Relaxed structures: amorphous Fe50Ni30P14C6

A learned potential made each cell by melting and quenching, and DFT then relaxed it at 0 K.

A cell of the glass, with its volume free (6 C, 50 Fe, 30 Ni and 14 P atoms), relaxed in r2SCAN:
100
Lattice="10.3954 0 0 0 10.3954 0 0 0 10.3954" pbc="T T T"
Ni 4.256 7.2 0.11
Fe 10.2 5.757 0.157
Ni 2.291 5.958 0.235
P 1.442 10.016 0.343
Ni 0.302 1.506 0.374
Fe 5.878 2.787 0.366
C 4.148 1.905 0.599
Ni 1.038 3.854 0.591
P 7.036 0.434 1.168
Fe 5.271 9.057 1.183
Ni 3.51 0.211 1.339
C 2.762 4.425 1.348
Fe 8.313 2.593 1.377
Fe 2.546 8.296 1.444
Fe 10.369 8.464 1.429
Fe 2.466 2.293 1.722
Fe 7.808 8.589 1.738
P 6.628 4.45 1.781
Ni 6.074 6.591 1.848
Fe 8.692 6.397 1.999
Fe 4.344 3.546 2.18
P 10.004 4.559 2.244
Fe 9.152 0.184 2.298
Fe 0.99 6.539 2.337
Fe 3.6 5.915 2.359
Ni 1.381 0.212 2.503
Fe 0.031 2.34 2.586
Fe 6.348 2.437 2.935
Fe 1.692 4.327 3.116
Ni 6.513 0.002 3.232
C 2.773 7.484 3.234
P 5.979 8.307 3.267
Ni 8.188 4.284 3.386
Fe 3.825 9.222 3.512
Fe 4.112 1.285 3.555
Ni 5.818 4.962 3.786
Fe 9.412 8.323 3.752
Ni 8.3 1.715 3.933
Fe 1.339 8.635 3.852
Fe 7.435 6.827 4.117
Fe 1.91 2.256 4.223
Fe 10.095 5.851 4.328
Fe 4.49 6.944 4.316
Fe 10.376 0.579 4.461
P 5.055 3.125 4.674
Ni 3.502 4.552 4.691
Fe 2.004 6.449 4.737
Fe 10.034 3.301 4.783
Fe 2.341 0.004 5.248
C 4.245 0.198 5.199
C 0.326 7.596 5.179
Ni 8.137 9.937 5.305
Fe 7.209 3.351 5.433
Fe 5.545 9.152 5.379
Fe 6.031 1.178 5.452
P 8.35 5.258 5.614
Ni 3.577 2.126 5.984
P 8.708 1.503 6.1
Fe 1.494 4.246 6.119
Fe 6.047 6.569 6.248
Fe 9.025 7.38 6.19
Ni 0.23 9.342 6.163
Ni 3.545 7.993 6.279
Fe 0.856 1.618 6.522
P 3.431 5.809 6.623
Ni 5.067 4.247 6.671
P 7.192 8.584 6.722
Fe 1.032 7.013 6.969
Fe 9.453 3.507 7.072
Fe 4.096 10.369 7.248
P 2.076 9.149 7.396
Ni 7.175 2.422 7.59
Ni 7.426 4.821 7.564
Fe 6.567 0.146 7.685
P 2.713 2.762 7.87
Ni 8.984 9.188 8.022
C 9.673 7.441 8.11
Ni 9.31 1.242 8.18
Ni 4.793 2.138 8.24
Fe 7.577 7.055 8.24
Fe 5.202 8.424 8.217
Fe 9.725 5.542 8.276
Fe 1.719 5.004 8.522
Ni 3.034 7.045 8.464
Ni 5.218 5.899 8.599
Ni 0.896 0.043 8.652
Fe 0.705 2.85 8.784
P 5.926 3.886 8.827
Fe 0.816 7.902 9.395
Fe 8.81 3.356 9.452
Fe 3.246 9.295 9.499
Ni 7.475 1.31 9.685
Ni 2.755 1.443 9.674
Ni 7.049 9.28 9.747
Ni 5.151 0.453 9.942
Fe 3.653 3.865 9.989
Ni 8.852 7.586 10.103
Fe 7.418 5.222 10.169
P 6.37 7.263 10.156
Fe 9.281 10.092 10.276

A cell of the glass, with its volume free (6 C, 50 Fe, 30 Ni and 14 P atoms), relaxed in r2SCAN:
100
Lattice="10.3856 0 0 0 10.3856 0 0 0 10.3856" pbc="T T T"
Ni 8.435 4.859 0.008
Fe 10.278 9.599 0.019
C 1.47 0.189 0.094
Fe 0.669 4.386 0.123
Fe 8.784 7.547 0.114
Ni 4.128 7.249 0.524
Fe 4.831 2.391 0.604
Fe 6.598 0.793 0.676
Fe 2.18 8.897 0.688
Ni 4.477 9.843 0.8
Ni 6.032 4.435 0.855
C 0.377 7.892 0.888
Ni 6.461 8.33 1.185
C 9.571 4.272 1.529
Fe 1.866 6.711 1.542
Ni 8.485 9.716 1.526
Ni 2.471 2.773 1.602
Ni 7.907 3.151 1.591
Fe 9.948 6.228 1.627
Ni 3.766 4.963 1.785
Ni 7.567 6.131 1.902
Ni 1.476 0.509 1.985
Fe 10.257 2.564 2.12
P 5.466 6.429 2.071
P 8.428 1.251 2.417
Fe 1.136 4.573 2.566
P 5.603 9.96 2.623
P 4.467 3.076 2.708
Fe 0.671 8.567 2.776
Fe 3.459 8.573 2.774
Ni 3.781 0.933 2.852
Fe 8.625 7.958 2.987
Fe 6.271 1.767 3.107
Fe 6.469 4.317 3.234
Ni 8.94 4.613 3.33
P 2.694 6.142 3.458
P 1.495 2.013 3.714
Fe 10.079 0.249 3.783
Fe 6.11 7.933 3.773
Ni 7.549 10.083 3.811
Fe 0.178 6.371 4.11
Fe 2.975 3.907 4.162
Fe 4.809 5.798 4.324
Fe 2.177 10.02 4.315
Fe 8.53 2.487 4.496
Fe 7.75 6.345 4.535
Ni 0.416 3.781 4.714
Fe 4.935 10.261 4.801
Fe 5.027 2.783 4.989
P 1.44 8.115 5.121
Fe 9.428 8.585 5.119
Fe 3.95 8.099 5.151
Ni 2.947 1.626 5.335
Fe 6.984 4.241 5.502
Ni 2.438 6.027 5.62
Ni 6.904 1.139 5.706
Ni 0.359 1.701 5.907
Fe 7.021 8.877 5.924
P 8.973 0.35 6.029
Ni 9.255 5.005 6.084
C 0.779 5.022 6.235
Fe 6.084 6.573 6.294
Fe 2.074 3.599 6.487
Ni 0.854 9.757 6.497
C 4.124 6.679 6.557
P 8.446 7.046 6.629
Fe 4.378 4.666 6.66
Fe 0.349 6.933 6.743
Ni 3.366 10.199 6.83
P 5.56 0.067 7.126
Fe 8.466 2.773 7.105
P 3.866 2.416 7.25
Ni 6.064 2.849 7.208
Fe 2.509 7.919 7.314
Ni 4.963 8.362 7.395
Ni 1.905 1.536 7.872
Fe 7.152 5.076 7.923
Fe 7.566 0.753 8.139
Fe 1.736 5.379 8.051
Fe 9.699 8.694 8.128
Fe 10.004 0.85 8.192
Fe 0.146 3.437 8.184
Ni 7.34 7.785 8.317
Fe 4.027 6.331 8.509
C 8.692 4.058 8.644
Fe 9.469 5.976 8.595
Ni 1.761 9.662 8.747
Ni 5.057 1.463 8.848
Fe 5.076 4.204 9.044
Fe 2.771 3.357 9.269
P 3.767 8.704 9.274
Ni 5.861 9.555 9.256
Fe 7.154 2.909 9.52
Fe 0.967 7.211 9.51
P 7.988 9.546 9.742
Fe 6.342 6.364 9.909
Ni 3.068 1.005 10.107
Fe 0.848 1.97 10.202
P 2.773 5.53 10.204
Fe 8.908 1.433 10.355

A cell of the glass, with its volume free (6 C, 50 Fe, 30 Ni and 14 P atoms), relaxed in r2SCAN:
100
Lattice="10.3621 0 0 0 10.3621 0 0 0 10.3621" pbc="T T T"
Fe 7.242 4.878 -0.001
Fe 10.262 1.683 0.149
Fe 3.797 2.239 0.057
Ni 4.405 8.069 0.094
Fe 3.254 4.538 0.243
Ni 6.619 7.356 0.331
P 8.369 0.176 0.516
Fe 4.264 0.069 0.716
Fe 0.649 4.929 0.825
Ni 2.657 6.663 0.926
Fe 0.283 9.459 0.935
P 1.795 2.938 0.986
Ni 5.456 3.726 1.102
Fe 8.871 6.588 1.294
Fe 7.808 2.408 1.461
P 9.012 4.253 1.505
C 5.188 1.808 1.694
Ni 1.808 0.897 1.799
Ni 4.891 6.063 1.768
Fe 6.583 0.308 2.034
Fe 2.721 8.861 2.031
Ni 0.708 7.214 2.114
Ni 9.554 0.857 2.342
Fe 5.106 8.583 2.314
Fe 8.493 8.858 2.443
Fe 3.55 2.709 2.495
P 6.775 7.053 2.452
Ni 7.115 4.858 2.575
Fe 2.164 5.006 2.772
Fe 0.643 2.943 3.001
Fe 4.36 0.505 3.163
P 3.4 6.978 3.204
Ni 6.1 2.581 3.267
Ni 9.857 5.261 3.308
C 2.503 10.258 3.267
Fe 0.743 9.423 3.46
Fe 8.594 3.022 3.64
Fe 4.735 4.552 3.659
P 9.917 7.494 3.887
Ni 7.904 0.803 4.105
Ni 6.544 9.094 4.051
Ni 7.912 6.665 4.168
Fe 1.926 1.263 4.449
P 10.059 0.711 4.477
P 2.775 3.376 4.461
Ni 1.629 6.93 4.532
Fe 5.376 6.862 4.5
Fe 3.24 9.003 4.569
Ni 5.69 1.136 5.091
Ni 6.826 4.504 5.08
Ni 0.988 4.588 5.076
Ni 8.77 8.801 5.223
P 9.037 4.355 5.367
Fe 3.247 5.378 5.567
Ni 10.223 2.474 5.686
Fe 9.696 6.386 5.878
Fe 0.84 8.83 5.875
Fe 4.691 3.151 6.032
P 7.23 10.342 6.001
Fe 3.646 0.636 6.081
Ni 5.396 9.197 6.212
Fe 7.258 7.096 6.426
C 5.332 7.31 6.374
Fe 3.453 7.617 6.51
Fe 9.368 0.264 6.626
Fe 7.653 2.471 6.569
Fe 2.122 2.994 6.612
C 2.615 9.465 6.604
C 6.291 3.902 6.801
Ni 5.254 5.51 6.975
Ni 1.412 6.235 7.011
Ni 1.469 0.675 7.257
Fe 10.217 4.281 7.429
Fe 7.79 4.926 7.556
Ni 5.938 0.889 7.66
Ni 9.692 7.821 7.764
Fe 7.678 9.141 7.826
P 10.091 1.973 7.952
Fe 3.644 1.871 8.104
Ni 3.386 4.413 8.106
Fe 1.609 8.635 8.086
Fe 5.511 7.779 8.263
Fe 3.873 9.62 8.365
Fe 5.756 3.441 8.624
Ni 8.135 1.071 8.823
Fe 3.171 6.837 8.772
P 7.608 6.873 8.772
Fe 10.143 10.019 8.914
P 1.452 5.319 9.027
Fe 1.461 2.995 9.082
C 4.827 0.78 9.237
Fe 8.725 3.305 9.387
Fe 9.478 5.639 9.352
Fe 5.102 5.694 9.627
Ni 2.029 0.534 9.678
Fe 6.243 9.649 9.734
Ni 0.666 7.357 9.965
Fe 8.734 8.399 10.061
Fe 6.222 1.697 10.224
P 2.369 8.805 10.208

A cell of the glass, with its volume free (6 C, 50 Fe, 30 Ni and 14 P atoms), relaxed in r2SCAN:
100
Lattice="10.3754 0 0 0 10.3754 0 0 0 10.3754" pbc="T T T"
Fe 0.202 7.752 0.044
P 6.555 1.216 0.09
Fe 4.435 2.18 0.164
Ni 7.784 9.187 0.172
Ni 9.002 4.896 0.362
Fe 6.384 7.15 0.536
Fe 4.835 4.874 0.565
Ni 2.14 5.851 0.694
Fe 2.024 1.58 0.865
Ni 6.557 3.29 0.956
Ni 2.286 9.176 0.994
C 0.186 5.959 1.071
Fe 5.477 9.808 1.306
Fe 8.856 7.08 1.519
Fe 3.889 7.311 1.454
Ni 3.004 3.635 1.617
Fe 0.654 4.033 1.58
Fe 10.179 1.587 1.75
Fe 9.958 9.474 1.672
Ni 7.834 0.831 1.787
C 4.856 3.152 1.84
C 5.424 6.207 1.912
Ni 8.516 3.428 2.264
Fe 7.209 5.491 2.422
Fe 1.198 7.37 2.366
Ni 4.134 1.528 2.604
Ni 7.317 8.537 2.603
P 1.816 0.105 2.7
Fe 4.719 4.768 3.032
Fe 3.841 9.207 3.033
Ni 2.264 5.207 3.243
Fe 9.885 5.568 3.177
Ni 1.604 2.387 3.311
Fe 6.297 2.937 3.375
Fe 6.289 0.271 3.59
C 5.698 8.9 3.611
P 8.578 10.082 3.646
P 10.065 3.347 3.749
Fe 5.377 7.058 3.683
Ni 9.719 8.125 3.684
P 3.048 7.164 3.853
Ni 0.207 0.298 4.141
Ni 8.36 1.802 4.14
Fe 3.534 3.276 4.515
Fe 2.83 0.635 4.614
Fe 8.071 6.651 4.574
Ni 1.824 8.855 4.608
P 4.972 1.498 4.69
Ni 8.175 4.191 4.742
P 6.185 5.123 4.829
Ni 1.073 6.627 5.036
Fe 7.183 8.883 5.145
Ni 1.308 4.247 5.198
Fe 4.605 9.278 5.39
Fe 3.808 5.594 5.463
Ni 10.208 2.332 5.652
Fe 9.965 8.544 5.935
P 1.896 2.138 5.984
Fe 8.924 0.355 6.099
Fe 5.662 3.283 6.085
Ni 6.013 6.843 6.141
Fe 6.463 0.686 6.335
Fe 9.767 5.463 6.369
Fe 3.972 1.249 6.63
Ni 8.025 2.565 6.637
Fe 1.026 0.072 6.699
P 1.866 8.161 6.728
Fe 3.075 3.722 6.942
Ni 8.227 7.377 7.01
C 8.001 9.338 6.986
Ni 7.464 4.952 7.104
C 4.79 9.877 7.208
Fe 4.047 7.563 7.258
Fe 2.143 5.828 7.382
Ni 0.67 3.711 7.574
Fe 4.925 4.964 7.707
Fe 6.305 8.873 7.659
Ni 0.18 7.254 7.917
Ni 3.041 9.707 7.963
Fe 9.883 1.527 8.069
P 4.484 2.763 8.318
Fe 2.255 1.721 8.419
P 6.165 6.778 8.435
Ni 9.362 9.262 8.377
Fe 7.613 0.568 8.458
P 8.935 4.026 8.54
Fe 6.749 2.85 8.615
Fe 5.176 0.567 8.78
Fe 2.222 7.817 9.248
Fe 0.51 5.398 9.349
Ni 3.941 6.296 9.389
Fe 8.424 7.033 9.376
Fe 2.697 4.012 9.479
Fe 1.047 10.313 9.52
Ni 6.885 5.049 9.577
Fe 4.768 8.559 9.679
Fe 0.489 2.825 9.878
P 3.369 0.132 10.046
P 9.338 0.343 10.154
Fe 8.559 2.494 10.297
